Relaxed crystal structures

CsInMo2O8 (P-3), relaxed in r2SCAN:
{"group": "P-3", "cell": {"a": 5.743, "c": 8.252}, "sites": [["In", "1a", 0, 0, 0], ["Cs", "1b", 0, 0, 0.5], ["Mo", "2d", "1/3", "2/3", 0.2199], ["O", "2d", "1/3", "2/3", 0.4286], ["O", "6g", 0.2361, 0.9011, 0.1544]]}

CsInW2O8 (P-3), relaxed in r2SCAN:
{"group": "P-3", "cell": {"a": 5.776, "c": 8.258}, "sites": [["In", "1a", 0, 0, 0], ["Cs", "1b", 0, 0, 0.5], ["W", "2d", "1/3", "2/3", 0.2194], ["O", "2d", "1/3", "2/3", 0.4298], ["O", "6g", 0.2318, 0.8976, 0.1537]]}

RbInMo2O8 (P-3), relaxed in r2SCAN:
{"group": "P-3", "cell": {"a": 5.792, "c": 7.658}, "sites": [["In", "1a", 0, 0, 0], ["Rb", "1b", 0, 0, 0.5], ["Mo", "2d", "1/3", "2/3", 0.241], ["O", "2d", "1/3", "2/3", 0.4655], ["O", "6g", 0.213, 0.8795, 0.169]]}

RbInMo2O8 (R-3), relaxed in r2SCAN:
{"group": "R-3", "cell": {"a": 5.427, "c": 23.637}, "sites": [["In", "3a", 0, 0, 0], ["Rb", "3b", 0, 0, 0.5], ["Mo", "6c", 0, 0, 0.2583], ["O", "6c", 0, 0, 0.1854], ["O", "18f", 0.3027, 0.9641, 0.9473]]}

CsInMo2O8 (R-3), relaxed in r2SCAN:
{"group": "R-3", "cell": {"a": 5.484, "c": 25.384}, "sites": [["In", "3a", 0, 0, 0], ["Cs", "3b", 0, 0, 0.5], ["Mo", "6c", 0, 0, 0.2634], ["O", "6c", 0, 0, 0.1954], ["O", "18f", 0.2938, 0.9552, 0.951]]}
